Relaxed structures from a DFT study of interstitial Ni at the extrinsic stacking fault on (111) in Ge (Fd-3m)

They can include metastable forms, forms that only their symmetry keeps from distorting, and reference structures, such as a clean host or a free molecule. Many lattices were held, and may come from another functional. Learned potentials proposed many of the starting structures, and made any amorphous part.

A periodic cell with the fault and a point defect at one site (168 Ge and 1 Ni atoms), relaxed in r2SCAN:
169
Lattice="12.0491 -6.9566 0 0 13.9131 0 0 0 22.9983" pbc="T T T"
Ni 4.014 3.481 1.207
Ge 10.046 -3.486 2.434
Ge 4.015 -0.03 2.441
Ge 8.028 -0.032 2.425
Ge 12.041 0.008 2.444
Ge 10.034 3.471 2.434
Ge 4.016 6.932 2.43
Ge 8.039 6.965 2.443
Ge 2.008 10.417 2.434
Ge 6.023 10.417 2.435
Ge 0.003 13.881 2.425
Ge 1.966 3.49 2.47
Ge 6.065 3.49 2.468
Ge 12.039 -4.676 3.251
Ge 8.038 -4.635 3.259
Ge 6.023 -1.184 3.256
Ge 10.044 -1.168 3.255
Ge 4.017 2.269 3.29
Ge 8.043 2.28 3.25
Ge 12.044 2.322 3.259
Ge 1.994 5.808 3.269
Ge 6.038 5.807 3.268
Ge 10.037 5.788 3.255
Ge 4.016 9.254 3.251
Ge 2.009 12.729 3.256
Ge 8.032 -4.635 5.717
Ge 12.048 -4.643 5.712
Ge 6.022 -1.161 5.714
Ge 10.04 -1.16 5.714
Ge 4.015 2.339 5.735
Ge 8.031 2.313 5.711
Ge 12.048 2.322 5.717
Ge 2 5.809 5.723
Ge 6.03 5.809 5.723
Ge 10.039 5.796 5.714
Ge 4.015 9.273 5.711
Ge 2.008 12.752 5.714
Ge 8.032 -2.317 6.539
Ge 12.047 -2.322 6.535
Ge 2.008 1.159 6.536
Ge 6.024 1.16 6.536
Ge 10.043 1.159 6.537
Ge 8.033 4.634 6.535
Ge 12.048 4.64 6.539
Ge 4.016 4.659 6.54
Ge 2.007 8.124 6.544
Ge 6.025 8.124 6.544
Ge 10.038 8.115 6.538
Ge 4.016 11.591 6.536
Ge 8.033 -2.323 9.018
Ge 2.007 1.153 9.017
Ge 6.025 1.153 9.017
Ge 10.041 1.154 9.018
Ge -0.001 4.632 9.016
Ge 4.016 4.636 9.019
Ge 8.033 4.631 9.016
Ge 2.007 8.115 9.022
Ge 6.025 8.115 9.022
Ge 10.04 8.11 9.018
Ge -0.001 11.591 9.018
Ge 4.016 11.589 9.016
Ge 6.023 -1.166 9.839
Ge 10.04 -1.166 9.839
Ge -0.001 2.313 9.839
Ge 4.015 2.313 9.837
Ge 8.032 2.312 9.839
Ge 12.046 2.315 9.839
Ge 2.005 5.793 9.838
Ge 6.025 5.792 9.838
Ge 10.039 5.791 9.839
Ge 4.015 9.272 9.841
Ge 8.033 9.271 9.84
Ge 2.007 12.747 9.839
Ge 6.026 -1.166 12.292
Ge 10.042 -1.166 12.292
Ge 0.001 2.313 12.292
Ge 4.017 2.313 12.291
Ge 8.034 2.313 12.292
Ge 2.008 5.791 12.292
Ge 6.026 5.791 12.292
Ge 10.042 5.791 12.293
Ge -0.001 9.269 12.292
Ge 4.017 9.269 12.293
Ge 8.035 9.269 12.293
Ge 2.008 12.747 12.292
Ge 10.041 -3.485 13.114
Ge 4.016 -0.008 13.111
Ge 8.033 -0.007 13.113
Ge 2.008 3.471 13.114
Ge 6.024 3.471 13.114
Ge 10.041 3.472 13.114
Ge 4.016 6.949 13.112
Ge 8.033 6.95 13.113
Ge -0.001 6.95 13.112
Ge 2.007 10.427 13.112
Ge 6.025 10.427 13.112
Ge 0 13.907 13.113
Ge 10.041 -3.486 15.594
Ge 4.016 -0.011 15.59
Ge 8.033 -0.008 15.594
Ge 2.008 3.47 15.594
Ge 6.025 3.47 15.594
Ge 10.041 3.47 15.594
Ge -0.001 6.947 15.592
Ge 4.016 6.948 15.592
Ge 8.034 6.947 15.592
Ge 2.008 10.424 15.591
Ge 6.025 10.423 15.591
Ge 0 13.905 15.593
Ge 6.025 -1.171 16.41
Ge 10.041 -1.167 16.416
Ge 0 2.312 16.417
Ge 4.017 2.308 16.412
Ge 8.034 2.312 16.417
Ge 2.009 5.79 16.415
Ge 6.025 5.79 16.415
Ge 10.042 5.789 16.415
Ge 0 9.266 16.414
Ge 4.017 9.267 16.415
Ge 8.034 9.266 16.414
Ge 2.009 12.742 16.41
Ge 6.025 -1.179 18.866
Ge 10.04 -1.171 18.874
Ge -0.001 2.31 18.876
Ge 4.016 2.285 18.87
Ge 8.033 2.31 18.876
Ge 2.008 5.785 18.874
Ge 6.024 5.785 18.874
Ge 10.042 5.785 18.873
Ge -0.001 9.261 18.872
Ge 4.016 9.266 18.874
Ge 8.033 9.261 18.872
Ge 2.007 12.734 18.866
Ge 8.033 -2.334 19.689
Ge 2.002 1.136 19.684
Ge 6.031 1.136 19.683
Ge 10.041 1.148 19.693
Ge 0.001 4.631 19.696
Ge 4.016 4.605 19.67
Ge 8.032 4.631 19.696
Ge 2.01 8.106 19.692
Ge 6.024 8.106 19.692
Ge 10.041 8.105 19.693
Ge 0 11.579 19.689
Ge 4.017 11.584 19.695
Ge 8.037 -2.334 22.148
Ge 1.993 1.136 22.139
Ge 6.037 1.136 22.139
Ge 12.043 4.623 22.148
Ge 4.015 4.674 22.116
Ge 4.016 -2.31 22.156
Ge 12.039 -2.293 22.158
Ge 10.037 1.157 22.152
Ge 8.041 4.663 22.158
Ge 2.009 8.128 22.151
Ge 6.023 8.128 22.151
Ge 10.043 8.113 22.152
Ge 1.966 3.452 22.942
Ge 6.065 3.453 22.941
Ge 6.024 -3.472 22.974
Ge 10.047 -3.483 22.974
Ge 4.016 0.012 22.978
Ge 8.04 -0.021 22.965
Ge 10.035 3.474 22.974
Ge 12.041 6.936 22.965
Ge 0.004 6.976 22.984
Ge 4.016 6.974 22.966
Ge 8.028 6.976 22.983
Ge 2.008 10.441 22.973

A periodic cell with the fault and a point defect at one site (168 Ge and 1 Ni atoms), relaxed in r2SCAN:
169
Lattice="12.0491 -6.9566 0 0 13.9131 0 0 0 22.9983" pbc="T T T"
Ge 4.019 -0.048 0.007
Ge 8.045 -0.003 0.007
Ge 1.967 3.506 0.007
Ge 6.063 3.502 0.008
Ge 4.02 6.971 0.007
Ge 12.041 6.953 0.005
Ge 6.023 -3.478 2.437
Ge 10.04 -3.477 2.436
Ge 10.041 3.48 2.436
Ge -0.001 6.956 2.436
Ge 8.034 6.957 2.436
Ge 2.009 10.435 2.436
Ge 0.004 0.003 2.46
Ge 4.016 -0.014 2.459
Ge 8.029 0.003 2.462
Ge 1.995 3.487 2.459
Ge 6.036 3.486 2.46
Ge 4.017 6.953 2.462
Ge 4.016 2.32 3.243
Ge 8.033 -4.637 3.254
Ge 12.042 -4.633 3.273
Ge 6.025 -1.166 3.274
Ge 10.043 -1.159 3.26
Ge 8.04 2.324 3.274
Ge 2.002 5.803 3.274
Ge 6.031 5.802 3.274
Ge 10.04 5.797 3.26
Ge 0 9.276 3.253
Ge 4.017 9.279 3.261
Ge 2.008 12.747 3.273
Ge 8.032 -4.638 5.714
Ge 12.044 -4.639 5.727
Ge 6.027 -1.162 5.728
Ge 10.042 -1.161 5.719
Ge 4.015 2.319 5.707
Ge 8.036 2.318 5.728
Ge 2.007 5.801 5.728
Ge 6.025 5.801 5.728
Ge 10.039 5.796 5.719
Ge -0.001 9.275 5.714
Ge 4.016 9.278 5.72
Ge 2.005 12.751 5.727
Ge 4.017 -2.318 6.545
Ge 8.036 -2.321 6.543
Ge 2.009 1.16 6.539
Ge 6.023 1.161 6.54
Ge 10.045 1.158 6.542
Ge 0 4.638 6.545
Ge 4.017 4.636 6.54
Ge 8.033 4.638 6.545
Ge 12.046 4.636 6.542
Ge 2.008 8.12 6.543
Ge 6.025 8.121 6.543
Ge 10.038 8.114 6.543
Ge 4.016 -2.319 9.023
Ge 8.034 -2.32 9.021
Ge 2.008 1.159 9.019
Ge 6.023 1.16 9.019
Ge 10.043 1.158 9.021
Ge 0 4.638 9.022
Ge 4.016 4.637 9.019
Ge 8.033 4.637 9.022
Ge 12.047 4.636 9.021
Ge 2.008 8.118 9.021
Ge 6.024 8.117 9.022
Ge 10.039 8.115 9.021
Ge 8.032 -4.638 9.842
Ge 12.047 -4.639 9.84
Ge 6.024 -1.16 9.841
Ge 10.04 -1.16 9.841
Ge 4.015 2.318 9.841
Ge 8.032 2.317 9.84
Ge 2.008 5.797 9.84
Ge 6.023 5.797 9.841
Ge 10.039 5.796 9.841
Ge -0.001 9.275 9.841
Ge 4.015 9.275 9.841
Ge 2.006 12.753 9.84
Ge 8.033 -4.637 12.293
Ge 2.009 -1.16 12.293
Ge 6.025 -1.16 12.294
Ge 10.041 -1.159 12.292
Ge 0 2.32 12.293
Ge 4.017 2.319 12.293
Ge 8.034 2.319 12.293
Ge 2.009 5.798 12.293
Ge 6.026 5.797 12.294
Ge 10.042 5.797 12.292
Ge 0.001 9.276 12.292
Ge 4.017 9.275 12.293
Ge 10.039 -3.477 13.112
Ge -0.001 0 13.111
Ge 4.016 0 13.115
Ge 8.033 -0.001 13.112
Ge 12.047 0.001 13.112
Ge 2.008 3.478 13.114
Ge 6.024 3.477 13.114
Ge 10.043 3.479 13.112
Ge 4.016 6.957 13.111
Ge 8.034 6.957 13.113
Ge 2.008 10.432 13.113
Ge 6.024 10.433 13.113
Ge 10.037 -3.476 15.59
Ge -0.001 0 15.588
Ge 4.016 0.002 15.594
Ge 8.032 0 15.589
Ge 12.045 0.002 15.59
Ge 2.009 3.477 15.594
Ge 6.023 3.478 15.594
Ge 10.044 3.48 15.591
Ge 4.016 6.957 15.589
Ge 8.036 6.959 15.591
Ge 2.008 10.431 15.591
Ge 6.025 10.43 15.591
Ge 8.034 -4.637 16.42
Ge 12.046 -4.637 16.405
Ge 6.026 -1.163 16.406
Ge 10.039 -1.158 16.414
Ge 4.017 2.319 16.426
Ge 8.037 2.32 16.406
Ge 2.006 5.8 16.405
Ge 6.028 5.8 16.406
Ge 10.043 5.798 16.414
Ge 0.001 9.276 16.419
Ge 4.017 9.273 16.414
Ge 2.007 12.75 16.405
Ge 8.032 -4.637 18.88
Ge 12.042 -4.64 18.859
Ge 6.031 -1.163 18.86
Ge 10.039 -1.158 18.873
Ge 4.017 2.32 18.891
Ge 8.039 2.316 18.86
Ge 2.007 5.805 18.859
Ge 6.025 5.806 18.86
Ge 10.042 5.799 18.873
Ge 0 9.275 18.88
Ge 4.017 9.274 18.873
Ge 2.002 12.75 18.859
Ge 10.041 -5.797 19.697
Ge 4.017 -2.314 19.672
Ge 8.034 -2.317 19.698
Ge 1.996 1.153 19.673
Ge 6.038 1.153 19.675
Ge 10.042 1.159 19.698
Ge 0.004 4.636 19.672
Ge 8.029 4.636 19.672
Ge 4.016 4.654 19.674
Ge 2.01 8.117 19.697
Ge 6.024 8.118 19.698
Ge -0.001 11.595 19.697
Ge 12.037 -2.314 22.127
Ge 1.969 1.137 22.125
Ge 6.066 1.133 22.126
Ge 8.04 4.642 22.128
Ge 4.013 4.688 22.126
Ge 4.014 11.582 22.127
Ge 10.042 -5.797 22.159
Ge 8.031 -2.314 22.16
Ge 10.041 1.161 22.159
Ge 2.011 8.113 22.159
Ge 6.025 8.117 22.16
Ge 0 11.597 22.159
Ni 4.016 2.32 22.562
Ge 6.023 -3.473 22.973
Ge 10.041 -3.478 22.972
Ge 10.039 3.48 22.972
Ge 0.003 6.954 22.972
Ge 8.033 6.955 22.973
Ge 2.008 10.436 22.972
